Relaxed surfaces of ZrZnGa22As24 (I-4m2)

Miller indices refer to the conventional cell with roughly a = 8.0 Å, c = 34.2 Å. A slab's termination, or an adsorbate's site, needn't be the most stable one. Unless it was free, the lattice is the bulk crystal's, which may come from another functional.

A (116) slab (48 As, 44 Ga, 2 Zn and 2 Zr atoms), relaxed in RPBE with the first 48 atoms held:
96
Lattice="11.6433 0 0 0 24.7071 0 0 0 21.3259" pbc="T T F"
As 10.128 0.005 9.519
Ga 2.911 2.001 9.541
As 4.391 -0.001 9.633
As 10.213 4.147 9.594
Ga 2.869 6.249 9.606
As 4.373 8.266 9.639
As 10.196 8.264 9.638
Ga 2.911 10.317 9.621
Ga 8.732 10.315 9.619
As 4.364 12.375 9.623
As 10.186 12.371 9.62
Ga 2.911 14.429 9.611
Ga 8.732 14.425 9.616
As 4.364 16.483 9.607
As 10.186 16.479 9.604
Ga 2.911 18.539 9.608
Ga 8.732 18.537 9.606
As 4.374 20.59 9.589
As 10.195 20.588 9.588
Ga 8.691 22.605 9.621
Ga 2.952 22.67 9.556
Ga 8.732 2.146 9.686
As 4.306 4.142 9.708
Ga 8.774 6.184 9.671
Ga 5.867 20.609 11.618
Zr 0 0.016 11.672
Zn 5.822 0.016 11.672
As 7.252 2.055 11.687
As 1.515 2.169 11.682
Ga 5.867 4.129 11.727
Ga 11.598 4.188 11.668
As 1.448 6.218 11.686
As 7.27 6.218 11.688
Ga 0 8.272 11.693
Ga 5.822 8.269 11.69
As 1.457 10.32 11.679
As 7.279 10.317 11.676
Ga 5.825 12.369 11.672
Ga 11.64 12.369 11.672
As 1.457 14.419 11.666
As 7.279 14.422 11.669
Ga 0 16.467 11.652
Ga 5.822 16.47 11.655
As 1.448 18.521 11.659
As 7.27 18.52 11.656
Ga 11.598 20.551 11.677
As 1.515 22.569 11.663
As 7.252 22.684 11.657
As 1.708 2.088 7.346
As 1.681 22.627 7.348
Zr 5.616 4.15 7.441
As 1.721 6.21 7.386
As 1.683 10.33 7.397
As 7.514 10.326 7.372
As 1.679 14.425 7.384
As 7.499 14.422 7.384
As 1.687 18.522 7.375
As 7.505 18.529 7.371
As 7.51 22.641 7.356
As 7.23 2.16 7.596
As 7.266 6.124 7.583
Ga 0.511 0.028 7.963
Zn 0.481 4.146 8.002
Ga 0.495 8.243 8.032
Ga 6.233 8.331 8.041
Ga 0.459 12.374 8.049
Ga 6.268 12.374 8.043
Ga 0.457 16.476 8.035
Ga 6.273 16.479 8.031
Ga 0.476 20.582 8.021
Ga 6.27 20.585 8.004
Ga 6.203 24.633 8.025
Ga 9.17 2.172 13.207
Ga 3.369 14.427 13.243
Ga 9.191 14.426 13.243
Ga 3.378 18.549 13.222
Ga 9.176 18.522 13.235
Ga 9.163 22.575 13.178
Ga 3.434 2.061 13.291
Ga 3.367 6.191 13.258
Ga 9.184 6.211 13.272
Ga 3.365 10.314 13.26
Ga 9.191 10.321 13.254
Ga 3.442 22.671 13.271
As 10.264 0.009 13.907
As 4.606 4.156 13.939
As 10.435 4.168 13.943
As 4.581 8.259 13.91
As 10.409 8.272 13.923
As 4.589 12.373 13.9
As 10.415 12.377 13.904
As 4.588 16.486 13.881
As 10.417 16.479 13.887
As 4.639 20.578 13.861
As 10.412 20.568 13.918
As 4.583 0.009 13.956

A (116) slab (48 As, 44 Ga, 2 Zn and 2 Zr atoms), relaxed in RPBE with the first 48 atoms held:
96
Lattice="11.6433 0 0 0 24.7071 0 0 0 21.3259" pbc="T T F"
As 1.708 2.088 6.096
As 1.721 6.21 6.136
As 1.683 10.33 6.147
As 7.514 10.326 6.122
As 1.679 14.425 6.134
As 7.499 14.422 6.134
As 1.687 18.522 6.125
As 7.505 18.529 6.121
As 1.681 22.627 6.098
As 7.51 22.641 6.106
Zr 5.616 4.15 6.191
As 7.23 2.16 6.346
As 7.266 6.124 6.333
Ga 0.511 0.028 6.713
Zn 0.481 4.146 6.752
Ga 0.495 8.243 6.782
Ga 6.233 8.331 6.791
Ga 0.459 12.374 6.799
Ga 6.268 12.374 6.793
Ga 0.457 16.476 6.785
Ga 6.273 16.479 6.781
Ga 0.476 20.582 6.771
Ga 6.27 20.585 6.754
Ga 6.203 24.633 6.775
As 10.128 0.005 8.269
Ga 2.911 2.001 8.291
As 10.213 4.147 8.344
As 4.374 20.59 8.339
As 10.195 20.588 8.338
Ga 2.952 22.67 8.306
As 4.391 -0.001 8.383
Ga 8.732 2.146 8.436
Ga 2.869 6.249 8.356
Ga 8.774 6.184 8.421
As 4.373 8.266 8.389
As 10.196 8.264 8.388
Ga 2.911 10.317 8.371
Ga 8.732 10.315 8.369
As 4.364 12.375 8.373
As 10.186 12.371 8.37
Ga 2.911 14.429 8.361
Ga 8.732 14.425 8.366
As 4.364 16.483 8.357
As 10.186 16.479 8.354
Ga 2.911 18.539 8.358
Ga 8.732 18.537 8.356
Ga 8.691 22.605 8.371
As 4.306 4.142 8.458
As 7.201 2.042 10.433
As 1.486 2.164 10.446
As 1.426 6.222 10.45
As 7.256 6.226 10.443
As 1.43 10.317 10.432
As 7.265 10.326 10.431
As 1.438 14.422 10.421
As 7.261 14.425 10.423
As 1.446 18.518 10.422
As 7.264 18.523 10.408
As 1.504 22.565 10.42
As 7.213 22.672 10.4
Zr 11.611 0.011 10.516
Ga 5.839 4.14 10.545
Ga 11.543 4.192 10.501
Ga 5.787 8.278 10.526
Ga 11.589 8.267 10.543
Ga 5.784 12.374 10.509
Ga 11.597 12.371 10.511
Ga 5.785 16.475 10.493
Ga 11.598 16.471 10.496
Ga 11.588 20.546 10.49
Ga 5.814 20.591 10.475
Zn 5.718 -0.001 10.58
Ga 9.102 22.57 11.945
Ga 9.094 2.169 11.977
Ga 3.325 6.194 12.036
Ga 3.315 10.315 12.032
Ga 9.144 10.325 12.039
Ga 3.324 14.427 12.02
Ga 9.145 14.427 12.023
Ga 3.341 18.544 12.017
Ga 9.143 18.527 12.013
Ga 3.38 2.064 12.077
Ga 9.135 6.209 12.058
Ga 3.387 22.668 12.069
As 10.183 0.008 12.709
As 4.56 4.157 12.735
As 10.367 4.157 12.749
As 4.53 8.264 12.718
As 10.347 8.272 12.747
As 4.536 12.372 12.709
As 10.363 12.38 12.719
As 4.545 16.48 12.697
As 10.365 16.48 12.704
As 4.584 20.577 12.693
As 10.372 20.576 12.707
As 4.497 0.009 12.816

A (116) slab (48 As, 44 Ga, 2 Zn and 2 Zr atoms), relaxed in RPBE with the first 48 atoms held:
96
Lattice="11.6433 0 0 0 24.7071 0 0 0 21.3259" pbc="T T F"
As 4.583 0.009 6.12
As 4.606 4.156 6.137
As 10.435 4.168 6.133
As 10.264 0.009 6.169
As 4.581 8.259 6.166
As 10.409 8.272 6.153
As 4.589 12.373 6.176
As 10.415 12.377 6.172
As 4.588 16.486 6.194
As 10.417 16.479 6.189
As 4.639 20.578 6.215
As 10.412 20.568 6.158
Ga 3.434 2.061 6.785
Ga 3.367 6.191 6.818
Ga 9.184 6.211 6.804
Ga 3.365 10.314 6.816
Ga 9.191 10.321 6.822
Ga 3.369 14.427 6.833
Ga 9.191 14.426 6.833
Ga 9.176 18.522 6.841
Ga 3.442 22.671 6.805
Ga 9.17 2.172 6.869
Ga 3.378 18.549 6.854
Ga 9.163 22.575 6.897
Ga 5.867 4.129 8.349
Zr 0 0.016 8.404
Zn 5.822 0.016 8.404
As 7.252 2.055 8.388
As 1.515 2.169 8.394
Ga 11.598 4.188 8.408
As 1.448 6.218 8.39
As 7.27 6.218 8.387
Ga 0 8.272 8.383
Ga 5.822 8.269 8.386
As 1.457 10.32 8.397
As 7.279 10.317 8.4
Ga 5.825 12.369 8.404
Ga 11.64 12.369 8.404
As 1.457 14.419 8.41
As 7.279 14.422 8.407
Ga 0 16.467 8.424
Ga 5.822 16.47 8.421
As 1.448 18.521 8.417
As 7.27 18.52 8.42
Ga 11.598 20.551 8.399
As 1.515 22.569 8.413
As 7.252 22.684 8.419
Ga 5.867 20.609 8.458
As 4.291 0.001 10.4
As 4.359 4.139 10.396
As 4.313 8.262 10.407
Ga 8.677 2.213 10.48
As 10.244 4.155 10.549
Ga 8.741 6.143 10.478
Ga 2.829 6.191 10.549
As 10.208 8.229 10.493
Ga 2.863 10.329 10.533
Ga 8.717 10.28 10.536
As 4.353 12.373 10.461
As 10.17 12.36 10.467
Ga 8.693 14.416 10.545
As 4.346 16.484 10.478
As 10.17 16.475 10.48
Ga 8.693 18.533 10.548
As 4.343 20.593 10.493
As 10.162 20.6 10.482
Ga 8.67 22.659 10.533
As 10.132 0.07 10.6
Ga 2.857 2.062 10.641
Ga 2.872 14.427 10.55
Ga 2.861 18.538 10.56
Ga 2.874 22.655 10.631
Ga 6.158 8.332 12.019
Ga 6.103 24.636 12.014
Ga 0.492 8.24 12.098
Ga 0.42 12.376 12.055
Ga 6.237 12.37 12.059
Ga 0.417 16.475 12.07
Ga 6.234 16.482 12.072
Ga 0.409 20.579 12.077
Ga 6.229 20.596 12.084
Ga 0.476 0.041 12.167
Zn 0.477 4.154 12.175
As 7.16 2.146 12.532
As 7.218 6.138 12.535
Zr 5.578 4.159 12.698
As 1.652 10.341 12.747
As 7.453 10.306 12.745
As 1.684 2.091 12.833
As 1.722 6.212 12.777
As 1.634 14.425 12.755
As 7.455 14.423 12.752
As 1.627 18.528 12.766
As 7.456 18.537 12.757
As 1.608 22.619 12.813
As 7.433 22.673 12.75

A (116) slab with H added as an adsorbate (48 As, 44 Ga, 1 H, 2 Zn and 2 Zr atoms), relaxed in RPBE with the first 48 atoms held:
97
Lattice="11.6433 0 0 0 24.7071 0 0 0 21.3259" pbc="T T F"
As 4.583 0.009 6.12
As 4.606 4.156 6.137
As 10.435 4.168 6.133
As 10.264 0.009 6.169
As 4.581 8.259 6.166
As 10.409 8.272 6.153
As 4.589 12.373 6.176
As 10.415 12.377 6.172
As 4.588 16.486 6.194
As 10.417 16.479 6.189
As 4.639 20.578 6.215
As 10.412 20.568 6.158
Ga 3.434 2.061 6.785
Ga 3.367 6.191 6.818
Ga 9.184 6.211 6.804
Ga 3.365 10.314 6.816
Ga 9.191 10.321 6.822
Ga 3.369 14.427 6.833
Ga 9.191 14.426 6.833
Ga 9.176 18.522 6.841
Ga 3.442 22.671 6.805
Ga 9.17 2.172 6.869
Ga 3.378 18.549 6.854
Ga 9.163 22.575 6.897
Ga 5.867 4.129 8.349
Zr 0 0.016 8.404
Zn 5.822 0.016 8.404
As 7.252 2.055 8.388
As 1.515 2.169 8.394
Ga 11.598 4.188 8.408
As 1.448 6.218 8.39
As 7.27 6.218 8.387
Ga 0 8.272 8.383
Ga 5.822 8.269 8.386
As 1.457 10.32 8.397
As 7.279 10.317 8.4
Ga 5.825 12.369 8.404
Ga 11.64 12.369 8.404
As 1.457 14.419 8.41
As 7.279 14.422 8.407
Ga 0 16.467 8.424
Ga 5.822 16.47 8.421
As 1.448 18.521 8.417
As 7.27 18.52 8.42
Ga 11.598 20.551 8.399
As 1.515 22.569 8.413
As 7.252 22.684 8.419
Ga 5.867 20.609 8.458
As 4.335 0.012 10.434
As 4.364 4.136 10.418
As 4.352 8.246 10.442
Ga 8.643 2.182 10.514
As 10.231 4.151 10.521
Ga 8.699 6.156 10.51
As 10.191 8.235 10.451
Ga 2.864 10.301 10.541
Ga 8.704 10.29 10.534
As 4.353 12.365 10.46
As 10.175 12.364 10.463
Ga 8.687 14.418 10.548
As 4.347 16.481 10.474
As 10.177 16.472 10.481
As 4.344 20.597 10.49
As 10.165 20.589 10.479
Ga 8.651 22.638 10.541
As 10.112 0.038 10.564
Ga 2.859 2.079 10.636
Ga 2.831 6.171 10.552
Ga 2.866 14.419 10.55
Ga 2.857 18.541 10.559
Ga 8.685 18.527 10.552
Ga 2.878 22.678 10.639
Ga 0.426 0.047 12.137
Zn 0.438 4.135 12.135
Ga 0.439 8.216 12.062
Ga 6.228 8.312 12.053
Ga 0.418 12.362 12.057
Ga 6.237 12.382 12.055
Ga 0.419 16.472 12.076
Ga 6.228 16.479 12.072
Ga 0.408 20.584 12.077
Ga 6.225 20.58 12.085
Ga 6.169 24.659 12.056
Zr 5.882 4.152 12.633
As 7.427 1.996 12.699
As 7.472 6.283 12.699
As 1.633 10.311 12.74
As 7.465 10.343 12.741
As 1.665 2.068 12.817
As 1.692 6.221 12.765
As 1.642 14.416 12.758
As 7.453 14.43 12.752
As 1.636 18.528 12.769
As 7.452 18.526 12.758
As 1.595 22.635 12.805
As 7.44 22.634 12.756
H 4.899 4.146 14.209

A (116) slab with H added as an adsorbate (48 As, 44 Ga, 1 H, 2 Zn and 2 Zr atoms, net moment 1 μB), relaxed in RPBE with the first 48 atoms held:
97
Lattice="11.6433 0 0 0 24.7071 0 0 0 21.3259" pbc="T T F"
As 4.583 0.009 6.12
As 4.606 4.156 6.137
As 10.435 4.168 6.133
As 10.264 0.009 6.169
As 4.581 8.259 6.166
As 10.409 8.272 6.153
As 4.589 12.373 6.176
As 10.415 12.377 6.172
As 4.588 16.486 6.194
As 10.417 16.479 6.189
As 4.639 20.578 6.215
As 10.412 20.568 6.158
Ga 3.434 2.061 6.785
Ga 3.367 6.191 6.818
Ga 9.184 6.211 6.804
Ga 3.365 10.314 6.816
Ga 9.191 10.321 6.822
Ga 3.369 14.427 6.833
Ga 9.191 14.426 6.833
Ga 9.176 18.522 6.841
Ga 3.442 22.671 6.805
Ga 9.17 2.172 6.869
Ga 3.378 18.549 6.854
Ga 9.163 22.575 6.897
Ga 5.867 4.129 8.349
Zr 0 0.016 8.404
Zn 5.822 0.016 8.404
As 7.252 2.055 8.388
As 1.515 2.169 8.394
Ga 11.598 4.188 8.408
As 1.448 6.218 8.39
As 7.27 6.218 8.387
Ga 0 8.272 8.383
Ga 5.822 8.269 8.386
As 1.457 10.32 8.397
As 7.279 10.317 8.4
Ga 5.825 12.369 8.404
Ga 11.64 12.369 8.404
As 1.457 14.419 8.41
As 7.279 14.422 8.407
Ga 0 16.467 8.424
Ga 5.822 16.47 8.421
As 1.448 18.521 8.417
As 7.27 18.52 8.42
Ga 11.598 20.551 8.399
As 1.515 22.569 8.413
As 7.252 22.684 8.419
Ga 5.867 20.609 8.458
As 4.344 0.002 10.441
As 10.162 8.281 10.432
Ga 8.69 2.115 10.51
As 4.275 4.121 10.45
As 10.204 4.14 10.5
Ga 2.905 6.222 10.452
Ga 8.729 6.19 10.54
As 4.376 8.269 10.47
Ga 2.882 10.322 10.528
Ga 8.681 10.335 10.537
As 4.35 12.38 10.464
As 10.172 12.379 10.463
Ga 2.868 14.432 10.546
Ga 8.688 14.431 10.548
As 4.343 16.483 10.474
As 10.17 16.477 10.477
Ga 8.687 18.528 10.549
As 4.341 20.585 10.489
As 10.161 20.585 10.478
Ga 8.637 22.617 10.549
As 10.126 0.001 10.581
Ga 2.849 2.012 10.644
Ga 2.858 18.538 10.558
Ga 2.894 22.665 10.635
Zr 6.631 4.135 11.6
Ga 6.278 8.288 12.073
Ga 0.354 8.454 12.055
Ga 0.407 12.42 12.063
Ga 6.233 12.394 12.06
Ga 0.409 16.485 12.073
Ga 6.228 16.485 12.07
Ga 0.403 20.564 12.074
Ga 6.22 20.574 12.085
Ga 6.19 24.667 12.056
Zn 0.328 3.826 12.168
Ga 0.436 24.688 12.167
As 1.333 6.201 12.443
As 7.476 1.955 12.784
As 7.537 6.31 12.811
As 1.656 10.389 12.768
As 7.459 10.356 12.751
As 1.636 14.443 12.759
As 7.448 14.436 12.752
As 1.626 18.522 12.767
As 7.449 18.524 12.758
As 1.604 22.591 12.808
As 7.425 22.623 12.766
As 1.702 1.971 12.881
H 2.364 6.449 13.545

A (116) slab with H added as an adsorbate (48 As, 44 Ga, 1 H, 2 Zn and 2 Zr atoms, net moment 1 μB), relaxed in RPBE with the first 48 atoms held:
97
Lattice="11.6433 0 0 0 24.7071 0 0 0 21.3259" pbc="T T F"
As 1.708 2.088 6.096
As 1.721 6.21 6.136
As 1.683 10.33 6.147
As 7.514 10.326 6.122
As 1.679 14.425 6.134
As 7.499 14.422 6.134
As 1.687 18.522 6.125
As 7.505 18.529 6.121
As 1.681 22.627 6.098
As 7.51 22.641 6.106
Zr 5.616 4.15 6.191
As 7.23 2.16 6.346
As 7.266 6.124 6.333
Ga 0.511 0.028 6.713
Zn 0.481 4.146 6.752
Ga 0.495 8.243 6.782
Ga 6.233 8.331 6.791
Ga 0.459 12.374 6.799
Ga 6.268 12.374 6.793
Ga 0.457 16.476 6.785
Ga 6.273 16.479 6.781
Ga 0.476 20.582 6.771
Ga 6.27 20.585 6.754
Ga 6.203 24.633 6.775
As 10.128 0.005 8.269
Ga 2.911 2.001 8.291
As 10.213 4.147 8.344
As 4.374 20.59 8.339
As 10.195 20.588 8.338
Ga 2.952 22.67 8.306
As 4.391 -0.001 8.383
Ga 8.732 2.146 8.436
Ga 2.869 6.249 8.356
Ga 8.774 6.184 8.421
As 4.373 8.266 8.389
As 10.196 8.264 8.388
Ga 2.911 10.317 8.371
Ga 8.732 10.315 8.369
As 4.364 12.375 8.373
As 10.186 12.371 8.37
Ga 2.911 14.429 8.361
Ga 8.732 14.425 8.366
As 4.364 16.483 8.357
As 10.186 16.479 8.354
Ga 2.911 18.539 8.358
Ga 8.732 18.537 8.356
Ga 8.691 22.605 8.371
As 4.306 4.142 8.458
Zn 5.86 0.007 10.438
As 1.414 2.151 10.409
As 1.428 6.241 10.449
As 1.43 10.33 10.432
As 7.267 10.329 10.433
As 1.437 14.422 10.419
As 7.263 14.422 10.425
As 1.441 18.515 10.421
As 7.264 18.516 10.418
As 1.454 22.58 10.377
As 7.233 22.636 10.423
As 7.232 2.078 10.471
Ga 5.828 4.153 10.522
Ga 11.538 4.214 10.491
As 7.259 6.231 10.459
Ga 5.786 8.284 10.522
Ga 11.588 8.283 10.541
Ga 5.783 12.373 10.507
Ga 11.593 12.374 10.512
Ga 5.786 16.466 10.49
Ga 11.597 16.464 10.495
Ga 11.576 20.542 10.487
Ga 5.806 20.576 10.466
Zr 11.503 0.008 10.577
Ga 9.135 2.17 12
Ga 3.315 6.26 12.039
Ga 3.311 10.332 12.031
Ga 9.142 10.327 12.044
Ga 3.32 14.415 12.018
Ga 9.143 14.422 12.027
Ga 3.324 18.489 12.02
Ga 9.147 18.52 12.022
Ga 9.113 22.567 11.988
Ga 3.218 2.322 12.061
Ga 9.138 6.215 12.072
Ga 3.237 22.435 12.052
As 4.193 0.017 12.38
As 4.541 8.298 12.73
As 10.351 8.281 12.748
As 4.539 12.376 12.713
As 10.364 12.381 12.723
As 4.55 16.457 12.704
As 10.366 16.473 12.705
As 4.588 20.515 12.729
As 10.376 20.562 12.718
As 4.573 4.23 12.77
As 10.385 4.173 12.755
As 10.143 24.7 12.822
H 5.037 -0.001 13.653

A (116) slab with H added as an adsorbate (48 As, 44 Ga, 1 H, 2 Zn and 2 Zr atoms, net moment 1 μB), relaxed in RPBE with the first 48 atoms held:
97
Lattice="11.6433 0 0 0 24.7071 0 0 0 21.3259" pbc="T T F"
As 4.583 0.009 6.12
As 4.606 4.156 6.137
As 10.435 4.168 6.133
As 10.264 0.009 6.169
As 4.581 8.259 6.166
As 10.409 8.272 6.153
As 4.589 12.373 6.176
As 10.415 12.377 6.172
As 4.588 16.486 6.194
As 10.417 16.479 6.189
As 4.639 20.578 6.215
As 10.412 20.568 6.158
Ga 3.434 2.061 6.785
Ga 3.367 6.191 6.818
Ga 9.184 6.211 6.804
Ga 3.365 10.314 6.816
Ga 9.191 10.321 6.822
Ga 3.369 14.427 6.833
Ga 9.191 14.426 6.833
Ga 9.176 18.522 6.841
Ga 3.442 22.671 6.805
Ga 9.17 2.172 6.869
Ga 3.378 18.549 6.854
Ga 9.163 22.575 6.897
Ga 5.867 4.129 8.349
Zr 0 0.016 8.404
Zn 5.822 0.016 8.404
As 7.252 2.055 8.388
As 1.515 2.169 8.394
Ga 11.598 4.188 8.408
As 1.448 6.218 8.39
As 7.27 6.218 8.387
Ga 0 8.272 8.383
Ga 5.822 8.269 8.386
As 1.457 10.32 8.397
As 7.279 10.317 8.4
Ga 5.825 12.369 8.404
Ga 11.64 12.369 8.404
As 1.457 14.419 8.41
As 7.279 14.422 8.407
Ga 0 16.467 8.424
Ga 5.822 16.47 8.421
As 1.448 18.521 8.417
As 7.27 18.52 8.42
Ga 11.598 20.551 8.399
As 1.515 22.569 8.413
As 7.252 22.684 8.419
Ga 5.867 20.609 8.458
As 4.281 0.026 10.397
As 4.364 4.14 10.4
As 4.332 8.268 10.421
Ga 8.774 22.658 10.428
Ga 8.64 2.223 10.512
As 10.235 4.156 10.548
Ga 8.728 6.156 10.498
As 10.205 8.236 10.478
Ga 2.861 10.311 10.533
Ga 8.712 10.284 10.535
As 4.346 12.367 10.456
As 10.171 12.361 10.463
Ga 8.693 14.407 10.543
As 4.345 16.473 10.475
As 10.175 16.466 10.485
Ga 8.697 18.513 10.539
As 4.307 20.578 10.466
As 10.182 20.573 10.499
As 10.14 0.078 10.604
Ga 2.843 2.094 10.637
Ga 2.842 6.197 10.555
Ga 2.868 14.413 10.55
Ga 2.844 18.512 10.556
Ga 2.861 22.678 10.649
Ga 6.233 12.368 12.043
Ga 5.982 0.236 12.125
Ga 0.48 8.233 12.086
Ga 6.179 8.345 12.053
Ga 0.415 12.367 12.059
Ga 6.223 16.425 12.073
Ga 0.416 16.463 12.084
Ga 6.124 20.336 12.081
Ga 0.43 20.572 12.098
Ga 0.478 0.052 12.18
Zn 0.469 4.165 12.174
As 7.11 22.639 12.368
As 7.282 6.206 12.569
As 7.351 2.164 12.719
Zr 5.68 4.184 12.689
As 1.639 10.336 12.745
As 7.453 10.342 12.742
As 1.683 2.096 12.837
As 1.721 6.218 12.776
As 1.632 14.418 12.757
As 7.454 14.404 12.754
As 7.487 18.448 12.792
As 1.634 18.515 12.774
As 1.606 22.62 12.831
H 8.032 22.622 13.588

A (116) slab (48 As, 44 Ga, 2 Zn and 2 Zr atoms), relaxed in RPBE with the first 48 atoms held:
96
Lattice="11.6433 0 0 0 24.7071 0 0 0 21.3259" pbc="T T F"
As 4.583 0.009 6.12
As 4.606 4.156 6.137
As 10.435 4.168 6.133
As 10.264 0.009 6.169
As 4.581 8.259 6.166
As 10.409 8.272 6.153
As 4.589 12.373 6.176
As 10.415 12.377 6.172
As 4.588 16.486 6.194
As 10.417 16.479 6.189
As 4.639 20.578 6.215
As 10.412 20.568 6.158
Ga 3.434 2.061 6.785
Ga 3.367 6.191 6.818
Ga 9.184 6.211 6.804
Ga 3.365 10.314 6.816
Ga 9.191 10.321 6.822
Ga 3.369 14.427 6.833
Ga 9.191 14.426 6.833
Ga 9.176 18.522 6.841
Ga 3.442 22.671 6.805
Ga 9.17 2.172 6.869
Ga 3.378 18.549 6.854
Ga 9.163 22.575 6.897
Ga 5.867 4.129 8.349
Zr 0 0.016 8.404
Zn 5.822 0.016 8.404
As 7.252 2.055 8.388
As 1.515 2.169 8.394
Ga 11.598 4.188 8.408
As 1.448 6.218 8.39
As 7.27 6.218 8.387
Ga 0 8.272 8.383
Ga 5.822 8.269 8.386
As 1.457 10.32 8.397
As 7.279 10.317 8.4
Ga 5.825 12.369 8.404
Ga 11.64 12.369 8.404
As 1.457 14.419 8.41
As 7.279 14.422 8.407
Ga 0 16.467 8.424
Ga 5.822 16.47 8.421
As 1.448 18.521 8.417
As 7.27 18.52 8.42
Ga 11.598 20.551 8.399
As 1.515 22.569 8.413
As 7.252 22.684 8.419
Ga 5.867 20.609 8.458
As 4.326 0.008 10.424
As 4.352 8.254 10.431
Ga 8.807 1.973 10.492
As 4.37 4.141 10.519
As 10.184 4.139 10.527
Ga 8.837 6.322 10.513
As 10.255 8.339 10.477
Ga 2.882 10.317 10.536
Ga 8.691 10.337 10.543
As 4.354 12.373 10.458
As 10.176 12.379 10.466
Ga 2.871 14.423 10.549
Ga 8.689 14.422 10.548
As 4.343 16.48 10.473
As 10.172 16.47 10.48
As 4.341 20.586 10.487
As 10.168 20.57 10.483
Ga 2.848 6.203 10.555
Ga 2.859 18.534 10.559
Ga 8.688 18.516 10.551
Ga 8.625 22.574 10.553
Ga 2.897 22.664 10.639
As 10.186 24.611 10.612
Ga 2.878 2.056 10.656
Zr 6.924 4.141 11.137
Ga 6.251 8.301 12.009
Ga 6.185 24.653 12.006
Ga 0.515 8.246 12.102
Ga 0.424 12.374 12.062
Ga 6.233 12.376 12.06
Ga 0.415 16.47 12.075
Ga 6.227 16.475 12.071
Ga 0.411 20.569 12.085
Ga 6.214 20.572 12.091
Ga 0.51 0.025 12.197
Zn 0.441 4.153 12.168
As 7.392 2.035 12.628
As 7.441 6.231 12.656
As 1.664 10.348 12.749
As 7.459 10.332 12.75
As 1.658 2.09 12.827
As 1.692 6.211 12.765
As 1.635 14.424 12.756
As 7.448 14.425 12.752
As 1.628 18.518 12.767
As 7.448 18.522 12.758
As 1.627 22.597 12.819
As 7.421 22.631 12.768

A (100) slab (48 As, 44 Ga, 2 Zn and 2 Zr atoms), relaxed in RPBE with the first 48 atoms held:
96
Lattice="8.233 0 0 0 34.9523 0 0 0 21.2596" pbc="T T F"
Zr 0 0 9.643
Ga 4.117 0.103 9.643
As 2.049 4.399 9.643
As 6.184 4.399 9.643
Ga 0 5.85 9.643
Ga 4.117 5.837 9.643
As 2.061 10.183 9.643
As 6.172 10.183 9.643
Ga 0 11.622 9.643
Ga 4.117 11.64 9.643
As 2.023 16.023 9.643
As 6.21 16.023 9.643
Ga 4.117 17.374 9.643
Zn 0 17.476 9.643
As 2.047 21.873 9.643
As 6.186 21.873 9.643
Ga 0 23.33 9.643
Ga 4.117 23.309 9.643
As 2.061 27.664 9.643
As 6.172 27.664 9.643
Ga 0 29.102 9.643
Ga 4.117 29.119 9.643
As 2.143 33.422 9.643
As 6.09 33.422 9.643
Ga 2.061 14.528 11.64
Ga 6.172 14.528 11.64
As 4.117 19.006 11.617
As 4.117 1.453 11.736
Ga 2.12 2.948 11.699
Ga 6.113 2.948 11.699
As 0 7.288 11.705
As 4.117 7.293 11.699
Ga 2.056 8.738 11.703
Ga 6.177 8.738 11.703
As 0 13.08 11.69
As 4.117 13.078 11.711
As 0 18.929 11.666
Ga 1.997 20.424 11.704
Ga 6.236 20.424 11.704
As 0 24.769 11.704
As 4.117 24.765 11.698
Ga 2.06 26.214 11.699
Ga 6.173 26.214 11.699
As 0 30.554 11.692
As 4.117 30.556 11.712
As 0 1.53 11.786
Ga 2.055 32.004 11.763
Ga 6.178 32.004 11.763
As 4.117 1.251 7.365
As 0 1.357 7.362
As 0 7.069 7.405
As 4.117 7.065 7.408
As 4.117 12.849 7.414
As 0 12.881 7.444
As 0 18.732 7.388
As 0 24.547 7.409
As 4.117 24.53 7.408
As 0 30.336 7.41
As 4.117 30.296 7.374
As 4.117 18.71 7.474
Ga 2.078 31.524 8.044
Ga 6.155 31.524 8.044
Ga 2.1 2.503 8.08
Ga 6.133 2.503 8.08
Ga 2.059 8.287 8.052
Ga 6.174 8.287 8.052
Ga 2.078 14.091 8.103
Ga 6.155 14.091 8.103
Ga 2.026 19.912 8.079
Ga 6.207 19.912 8.079
Ga 2.063 25.754 8.065
Ga 6.17 25.754 8.065
Ga 0 5.371 13.271
Ga 4.117 5.399 13.287
Ga 0 11.181 13.28
Ga 4.117 11.167 13.281
Ga 0 17.14 13.288
Ga 0 22.863 13.314
Ga 4.117 22.87 13.288
Ga 4.117 28.647 13.291
Ga 0 28.664 13.285
Ga 0 34.387 13.319
Zn 4.117 34.452 13.305
As 2.135 15.977 13.782
As 6.098 15.977 13.782
Zr 4.117 17.643 13.845
As 2.064 4.169 13.931
As 6.169 4.169 13.931
As 2.055 9.955 13.939
As 6.178 9.955 13.939
As 2.055 27.435 13.936
As 6.178 27.435 13.936
As 2.066 33.241 13.93
As 6.167 33.241 13.93
As 2.073 21.633 13.952
As 6.16 21.633 13.952
